Relaxed structures from a DFT study of Be on Ga's site at the perfect screw dislocation in GaP (F-43m)

They can include metastable forms and reference structures, such as a clean host or a free molecule. Learned potentials proposed many of the starting structures, and made any amorphous part.

Carriers that the clean core traps (288 Ga and 288 P atoms, charge +2), relaxed in r2SCAN:
576
Lattice="20.4179 -18.8984 1.9269 19.8643 18.8984 -1.9277 0 0 15.4207" pbc="T T T"
Ga 28.946 9.837 -0.94
P 13.309 8.982 -0.716
P 26.704 9.099 -0.732
Ga 13.303 6.623 -0.645
Ga 15.533 9.784 -0.575
Ga 22.232 9.862 -0.552
Ga 24.45 13.034 -0.579
P 17.795 5.887 -0.485
P 24.484 5.943 -0.547
Ga 20.016 6.694 -0.47
P 20.007 9.056 -0.514
P 15.532 12.145 -0.541
P 22.223 12.227 -0.493
Ga 17.751 12.954 -0.459
Ga 17.822 3.528 -0.341
P 17.732 15.314 -0.314
Ga 19.942 16.135 -0.29
Ga 15.786 0.364 -0.039
Ga 39.154 0.385 0.021
P 19.872 18.491 -0.03
Ga 5.563 0.46 0.094
Ga 28.861 0.526 0.232
P 24.707 -3.511 0.378
Ga 13.572 -2.842 0.372
P 5.474 2.808 0.372
Ga 34.587 3.469 0.41
Ga 26.931 -2.699 0.469
P 32.368 2.63 0.567
Ga 7.698 3.557 0.611
Ga 11.348 -6.053 0.744
P 11.391 -3.733 0.663
P 7.699 5.929 0.714
P 29.223 -6.675 0.814
Ga 30.082 6.685 0.866
P 30.082 9.049 0.942
Ga 9.931 6.672 1.031
P 9.938 9.038 0.951
P 9.087 -6.7 1.07
Ga 31.443 -5.906 1.155
P 31.422 -3.512 1.247
Ga 27.836 3.674 1.241
P 27.827 6.004 1.164
Ga 12.178 9.782 1.167
Ga 25.59 9.883 1.235
P 12.234 2.679 1.296
P 14.436 5.855 1.324
P 25.589 12.251 1.304
Ga 6.766 -2.662 1.447
Ga 16.661 6.654 1.421
Ga 23.365 6.725 1.389
P 16.656 9.016 1.369
P 23.359 9.088 1.36
Ga 18.879 9.821 1.415
Ga 14.405 12.93 1.372
P 4.554 -3.498 1.516
Ga 33.668 -2.81 1.522
P 10.3 -0.551 1.505
P 25.632 2.797 1.517
Ga 14.449 3.493 1.471
P 21.142 5.918 1.464
P 18.87 12.183 1.464
Ga 21.09 12.992 1.457
P 18.949 2.741 1.621
Ga 21.163 3.556 1.605
P 21.059 15.352 1.612
P 33.527 -0.459 1.828
Ga 12.437 0.354 1.848
Ga 25.591 0.426 1.831
P 23.41 -0.378 1.912
Ga 2.197 0.421 1.923
Ga 19.026 0.386 1.901
Ga 35.772 0.357 1.927
P 16.821 -0.433 1.951
P 6.685 -0.322 2.003
P 19.225 -16.157 2.204
Ga 21.438 -15.338 2.218
P 21.338 -3.545 2.205
Ga 16.883 -2.792 2.195
Ga 23.551 -2.727 2.245
P 14.671 -3.603 2.318
P 35.73 2.704 2.293
Ga 4.36 3.587 2.311
P 21.416 -12.976 2.356
Ga 16.936 -12.251 2.398
Ga 23.638 -12.172 2.428
Ga 19.156 -9.079 2.404
P 19.147 -6.715 2.355
Ga 14.681 -5.965 2.449
Ga 21.368 -5.906 2.36
P 14.71 -13.059 2.492
P 16.932 -9.886 2.451
P 23.637 -9.806 2.457
P 25.867 -6.636 2.513
P 28.13 -3.481 2.526
Ga 10.194 -2.8 2.501
Ga 25.862 -9 2.586
P 8.823 2.888 2.624
Ga 31.223 3.495 2.625
Ga 12.458 -9.109 2.655
P 12.459 -6.753 2.669
Ga 28.107 -5.858 2.688
P 31.222 5.865 2.724
Ga 8.741 0.566 2.896
Ga 28.889 0.564 2.851
Ga 28.951 9.855 2.918
P 11.077 5.871 3.023
P 32.601 -6.76 3.077
Ga 7.963 -5.862 3.057
P 28.969 2.885 3.123
Ga 11.074 3.499 3.123
Ga 26.712 6.739 3.141
P 13.298 9.015 3.142
P 26.711 9.101 3.136
P 7.984 -3.484 3.218
Ga 30.342 -2.8 3.245
Ga 13.305 6.648 3.213
P 24.486 5.948 3.311
P 20.005 9.049 3.34
Ga 15.528 9.795 3.281
Ga 22.23 9.856 3.303
P 15.522 12.158 3.314
Ga 24.448 13.026 3.27
P 34.814 -3.609 3.429
Ga 24.506 3.588 3.435
P 17.788 5.875 3.369
Ga 20.01 6.686 3.383
P 22.223 12.219 3.359
Ga 17.744 12.961 3.398
Ga 3.407 -2.724 3.499
P 15.587 2.701 3.455
P 22.291 2.777 3.549
Ga 17.808 3.513 3.515
P 17.717 15.323 3.544
Ga 37.026 -2.794 3.552
Ga 19.93 16.141 3.57
P 26.831 -0.324 3.742
P 3.265 -0.377 3.834
P 20.15 -0.405 3.848
P 36.965 -0.436 3.796
Ga 15.626 0.355 3.822
Ga 22.341 0.421 3.822
Ga 39.168 0.385 3.844
P 19.847 18.497 3.839
P 13.38 -0.458 3.92
Ga 5.445 0.428 3.915
Ga 32.586 0.353 3.901
P 22.564 -16.122 4.124
P 18.009 -3.58 4.133
Ga 20.22 -2.762 4.107
Ga 18.087 -15.382 4.16
P 24.699 -3.496 4.23
Ga 13.521 -2.809 4.226
P 30.447 -0.552 4.242
P 5.485 2.8 4.229
P 18.067 -13.019 4.306
Ga 20.289 -12.208 4.291
P 20.283 -9.843 4.333
P 22.502 -6.67 4.311
Ga 18.029 -5.942 4.278
Ga 26.913 -2.664 4.3
Ga 34.596 3.494 4.281
P 24.759 -12.951 4.361
Ga 15.813 -9.11 4.395
Ga 22.508 -9.036 4.37
P 15.81 -6.748 4.361
Ga 24.728 -5.863 4.399
Ga 13.591 -12.269 4.463
Ga 26.983 -12.165 4.531
P 13.591 -9.911 4.534
P 26.984 -9.806 4.535
P 11.275 -3.508 4.499
P 32.381 2.678 4.454
Ga 7.688 3.675 4.506
Ga 11.299 -5.904 4.593
P 7.683 6.006 4.582
P 29.231 -6.699 4.672
Ga 30.077 6.671 4.714
Ga 29.22 -9.059 4.756
P 9.941 9.049 4.809
P 30.079 9.038 4.79
P 9.079 -6.674 4.932
Ga 9.935 6.685 4.886
Ga 31.492 -6.054 5.002
P 27.843 5.927 5.03
P 31.536 -3.736 5.081
Ga 27.847 3.557 5.135
Ga 12.178 9.789 5.054
Ga 25.579 9.889 5.088
P 12.222 2.631 5.18
P 14.43 5.838 5.176
Ga 23.36 6.721 5.246
P 16.654 9.012 5.219
P 23.355 9.084 5.216
P 25.574 12.248 5.163
Ga 14.405 12.926 5.243
Ga 6.785 -2.699 5.276
Ga 14.441 3.468 5.335
P 21.137 5.918 5.318
Ga 16.656 6.647 5.275
Ga 18.879 9.82 5.268
P 18.873 12.184 5.314
Ga 21.096 12.995 5.309
P 4.56 -3.513 5.364
Ga 33.719 -2.845 5.376
P 25.62 2.806 5.374
Ga 8.713 0.524 5.514
P 18.947 2.74 5.472
Ga 21.161 3.558 5.456
P 21.069 15.358 5.46
P 33.783 -0.489 5.701
P 16.818 -0.441 5.746
Ga 19.012 0.384 5.725
Ga 25.71 0.459 5.651
P 6.576 -0.372 5.79
P 23.491 -0.363 5.763
Ga 2.189 0.421 5.809
Ga 35.933 0.361 5.786
Ga 12.346 0.318 5.917
Ga 16.875 -2.797 6.034
P 19.226 -16.159 6.054
Ga 21.438 -15.343 6.068
P 14.664 -3.612 6.141
P 21.349 -3.536 6.068
Ga 23.564 -2.715 6.108
P 35.758 2.703 6.143
P 21.418 -12.981 6.209
P 19.153 -6.708 6.215
Ga 21.375 -5.9 6.219
Ga 4.357 3.586 6.151
Ga 16.941 -12.241 6.256
Ga 23.64 -12.175 6.283
P 16.936 -9.878 6.311
P 23.633 -9.812 6.311
Ga 19.16 -9.073 6.262
Ga 14.678 -5.973 6.289
P 14.718 -13.042 6.359
Ga 25.861 -9.022 6.436
P 25.856 -6.658 6.362
P 28.091 -3.512 6.35
P 8.818 2.764 6.414
Ga 12.453 -9.115 6.476
P 12.451 -6.753 6.465
Ga 28.087 -5.876 6.531
P 30.433 -0.571 6.546
Ga 31.186 3.503 6.505
Ga 10.194 -2.893 6.568
P 31.207 5.871 6.585
Ga 28.946 9.837 6.771
Ga 7.943 -5.874 6.925
Ga 30.341 -2.896 6.888
P 10.286 -0.568 6.91
P 11.063 5.865 6.873
P 32.595 -6.752 6.991
P 28.966 2.764 7.044
Ga 11.035 3.499 6.953
Ga 26.705 6.745 6.968
P 13.309 8.982 6.994
P 26.704 9.099 6.978
P 7.945 -3.51 7.105
Ga 13.303 6.624 7.066
Ga 15.533 9.784 7.136
Ga 24.45 13.034 7.131
P 17.795 5.887 7.225
P 24.484 5.943 7.164
Ga 20.016 6.694 7.24
P 20.007 9.056 7.197
Ga 22.232 9.862 7.158
P 15.532 12.145 7.169
P 22.223 12.227 7.217
P 34.809 -3.614 7.316
Ga 3.42 -2.717 7.348
P 15.612 2.708 7.316
Ga 24.501 3.582 7.306
Ga 17.751 12.954 7.252
Ga 37.019 -2.797 7.423
P 22.283 2.776 7.401
Ga 17.822 3.528 7.37
P 17.732 15.314 7.396
Ga 19.942 16.135 7.421
Ga 32.496 0.317 7.541
Ga 22.332 0.419 7.647
P 3.347 -0.365 7.692
P 20.123 -0.401 7.691
P 26.723 -0.372 7.664
P 36.962 -0.443 7.712
Ga 15.786 0.364 7.672
Ga 39.155 0.385 7.731
P 19.872 18.491 7.681
P 13.637 -0.485 7.757
Ga 5.563 0.46 7.805
Ga 28.862 0.525 7.94
P 22.558 -16.12 7.983
Ga 18.102 -15.372 8.015
P 17.993 -3.573 7.986
Ga 20.207 -2.758 7.958
Ga 20.295 -12.206 8.144
Ga 18.02 -5.937 8.132
P 24.707 -3.511 8.089
Ga 13.572 -2.842 8.082
P 5.474 2.808 8.082
Ga 34.587 3.469 8.12
P 18.075 -13.013 8.16
P 24.761 -12.949 8.219
P 20.287 -9.843 8.188
Ga 22.51 -9.038 8.226
P 15.797 -6.739 8.217
P 22.503 -6.675 8.167
Ga 26.931 -2.699 8.179
Ga 13.579 -12.254 8.321
Ga 15.804 -9.104 8.251
Ga 24.728 -5.873 8.255
P 32.368 2.629 8.277
Ga 7.698 3.557 8.321
Ga 26.981 -12.145 8.416
P 13.572 -9.885 8.39
P 26.986 -9.788 8.404
P 11.391 -3.733 8.374
P 7.699 5.929 8.425
P 29.223 -6.675 8.524
Ga 11.348 -6.053 8.454
Ga 29.227 -9.045 8.614
Ga 30.082 6.685 8.576
Ga 9.931 6.672 8.742
P 9.938 9.039 8.661
P 30.083 9.049 8.652
P 9.087 -6.7 8.781
Ga 31.443 -5.905 8.865
P 27.827 6.004 8.874
Ga 12.178 9.783 8.877
Ga 25.59 9.883 8.945
P 31.422 -3.511 8.956
P 12.234 2.679 9.006
Ga 27.836 3.674 8.951
P 14.436 5.855 9.035
P 25.589 12.251 9.014
Ga 16.661 6.654 9.132
Ga 23.365 6.725 9.1
P 16.656 9.016 9.079
P 23.359 9.088 9.07
Ga 18.879 9.821 9.126
Ga 14.405 12.93 9.083
P 4.554 -3.498 9.226
Ga 33.668 -2.81 9.232
Ga 6.766 -2.662 9.158
P 10.3 -0.551 9.215
P 25.632 2.797 9.228
Ga 14.449 3.493 9.181
P 21.142 5.918 9.174
P 18.869 12.183 9.174
Ga 21.09 12.992 9.168
P 18.949 2.741 9.331
Ga 21.163 3.556 9.316
P 21.059 15.352 9.323
P 33.527 -0.459 9.537
Ga 25.591 0.426 9.541
P 23.41 -0.378 9.622
Ga 2.197 0.421 9.633
Ga 12.437 0.354 9.558
Ga 19.026 0.386 9.612
Ga 35.772 0.357 9.637
P 16.821 -0.433 9.661
P 6.685 -0.322 9.714
P 19.226 -16.157 9.915
Ga 21.438 -15.337 9.928
P 21.337 -3.545 9.915
Ga 16.883 -2.792 9.905
P 14.671 -3.603 10.028
Ga 23.551 -2.727 9.955
P 35.73 2.704 10.003
Ga 4.36 3.587 10.021
P 21.416 -12.976 10.066
Ga 16.936 -12.251 10.108
Ga 23.638 -12.172 10.138
Ga 19.156 -9.079 10.114
P 19.147 -6.715 10.065
Ga 21.368 -5.906 10.071
P 14.71 -13.06 10.202
P 16.932 -9.886 10.161
P 23.637 -9.806 10.168
P 25.867 -6.636 10.223
Ga 14.681 -5.965 10.159
P 28.13 -3.481 10.236
Ga 10.194 -2.8 10.211
Ga 25.862 -9 10.297
P 8.823 2.888 10.335
Ga 31.223 3.495 10.335
Ga 12.458 -9.109 10.365
P 12.459 -6.753 10.38
Ga 28.107 -5.858 10.398
P 31.222 5.865 10.434
Ga 8.741 0.566 10.606
Ga 28.888 0.565 10.559
Ga 28.951 9.854 10.628
P 11.077 5.871 10.733
P 32.6 -6.759 10.787
Ga 7.963 -5.862 10.767
P 28.969 2.885 10.834
Ga 11.074 3.499 10.834
P 26.711 9.101 10.846
P 7.984 -3.484 10.928
Ga 13.305 6.649 10.923
Ga 26.712 6.739 10.852
P 13.298 9.015 10.853
Ga 30.342 -2.799 10.954
P 24.486 5.948 11.021
Ga 15.528 9.796 10.991
Ga 22.23 9.856 11.013
P 15.521 12.158 11.024
Ga 24.448 13.026 10.98
P 34.813 -3.608 11.139
Ga 24.506 3.588 11.145
P 17.788 5.875 11.08
Ga 20.01 6.686 11.094
P 20.005 9.049 11.051
P 22.222 12.219 11.07
Ga 17.744 12.962 11.108
Ga 3.406 -2.724 11.209
P 15.587 2.701 11.166
Ga 17.808 3.513 11.226
Ga 37.026 -2.794 11.262
P 22.291 2.777 11.259
P 17.716 15.324 11.254
Ga 19.929 16.141 11.281
P 3.265 -0.377 11.544
P 36.965 -0.436 11.506
P 26.832 -0.324 11.452
Ga 15.626 0.355 11.532
Ga 22.341 0.421 11.532
P 19.846 18.497 11.549
P 13.38 -0.458 11.631
P 20.15 -0.405 11.559
Ga 5.445 0.429 11.625
Ga 32.586 0.354 11.61
Ga 39.168 0.385 11.555
P 22.564 -16.122 11.835
P 18.009 -3.58 11.844
Ga 20.22 -2.762 11.817
Ga 18.087 -15.382 11.87
P 24.698 -3.496 11.94
Ga 13.521 -2.809 11.936
P 5.485 2.8 11.939
P 18.067 -13.019 12.017
Ga 20.289 -12.208 12.001
P 20.283 -9.843 12.043
P 22.502 -6.67 12.021
Ga 18.029 -5.942 11.988
Ga 26.912 -2.664 12.01
P 30.447 -0.552 11.951
Ga 34.596 3.494 11.992
P 24.759 -12.951 12.071
Ga 15.813 -9.11 12.105
Ga 22.508 -9.036 12.08
P 15.81 -6.748 12.071
Ga 24.728 -5.863 12.11
Ga 13.591 -12.269 12.173
Ga 26.983 -12.164 12.242
P 13.591 -9.911 12.244
P 26.984 -9.805 12.246
P 11.275 -3.508 12.21
P 32.381 2.678 12.164
Ga 7.688 3.675 12.217
Ga 11.299 -5.904 12.303
P 7.683 6.006 12.293
P 29.23 -6.698 12.383
Ga 30.077 6.671 12.424
Ga 29.22 -9.059 12.466
P 9.941 9.049 12.519
P 30.079 9.038 12.5
P 9.079 -6.674 12.642
Ga 9.935 6.685 12.596
Ga 31.491 -6.053 12.713
P 27.843 5.927 12.741
P 31.536 -3.735 12.792
Ga 27.847 3.556 12.846
Ga 12.178 9.789 12.764
Ga 25.579 9.889 12.799
P 12.222 2.631 12.891
P 14.43 5.838 12.887
P 16.654 9.012 12.929
P 23.355 9.084 12.926
P 25.574 12.248 12.873
Ga 6.785 -2.698 12.986
Ga 14.441 3.468 13.045
P 21.137 5.918 13.029
Ga 16.656 6.647 12.985
Ga 23.36 6.721 12.956
Ga 18.879 9.82 12.978
P 18.873 12.184 13.024
Ga 14.404 12.927 12.953
Ga 21.096 12.995 13.019
P 4.56 -3.512 13.074
Ga 33.718 -2.845 13.086
P 25.62 2.806 13.084
Ga 8.713 0.524 13.225
P 18.947 2.74 13.182
Ga 21.161 3.558 13.166
P 21.069 15.358 13.17
P 33.782 -0.489 13.411
Ga 19.012 0.384 13.436
Ga 25.71 0.458 13.361
P 6.576 -0.372 13.5
P 16.818 -0.441 13.457
P 23.491 -0.364 13.473
Ga 2.189 0.421 13.52
Ga 35.932 0.361 13.496
Ga 12.346 0.318 13.628
Ga 16.875 -2.797 13.744
P 19.226 -16.159 13.764
Ga 21.438 -15.343 13.778
P 21.349 -3.536 13.778
Ga 23.564 -2.715 13.818
P 21.418 -12.981 13.919
P 19.153 -6.708 13.925
Ga 21.375 -5.9 13.929
P 14.664 -3.612 13.852
P 35.758 2.703 13.853
Ga 4.357 3.586 13.861
Ga 16.941 -12.241 13.967
Ga 23.64 -12.175 13.993
P 16.936 -9.878 14.022
P 23.633 -9.812 14.021
Ga 19.16 -9.073 13.972
Ga 14.678 -5.973 13.999
P 14.718 -13.042 14.069
Ga 25.861 -9.022 14.147
P 25.856 -6.658 14.073
P 28.091 -3.512 14.061
P 8.818 2.764 14.124
Ga 12.453 -9.115 14.187
P 12.451 -6.753 14.175
Ga 28.086 -5.876 14.242
Ga 31.186 3.503 14.216
Ga 10.194 -2.893 14.278
P 30.433 -0.571 14.259
P 31.207 5.871 14.295
Ga 7.943 -5.874 14.635
Ga 30.341 -2.897 14.6
P 10.286 -0.568 14.62
P 11.063 5.865 14.583
P 32.595 -6.752 14.701
Ga 11.035 3.499 14.663
Ga 26.705 6.745 14.679
P 7.945 -3.51 14.815
P 28.966 2.764 14.754
P 34.808 -3.613 15.027
P 15.612 2.708 15.026
Ga 24.501 3.582 15.016
Ga 37.018 -2.797 15.133
Ga 3.42 -2.716 15.058
P 22.283 2.776 15.112
Ga 32.496 0.317 15.253
P 3.347 -0.365 15.403
P 20.124 -0.401 15.401
P 26.723 -0.372 15.375
P 36.961 -0.443 15.423
Ga 22.332 0.419 15.358
P 13.637 -0.485 15.467
P 22.558 -16.12 15.693
Ga 18.101 -15.372 15.726
P 17.993 -3.573 15.696
Ga 20.207 -2.759 15.668
Ga 18.02 -5.937 15.842
P 18.075 -13.013 15.871
P 24.761 -12.949 15.929
Ga 20.295 -12.206 15.855
P 20.287 -9.843 15.898
Ga 22.51 -9.039 15.936
P 15.797 -6.739 15.928
P 22.503 -6.675 15.877
Ga 13.579 -12.254 16.032
Ga 15.804 -9.104 15.962
Ga 24.728 -5.873 15.965
Ga 26.981 -12.145 16.126
P 13.572 -9.885 16.1
P 26.986 -9.788 16.114
Ga 29.227 -9.045 16.325
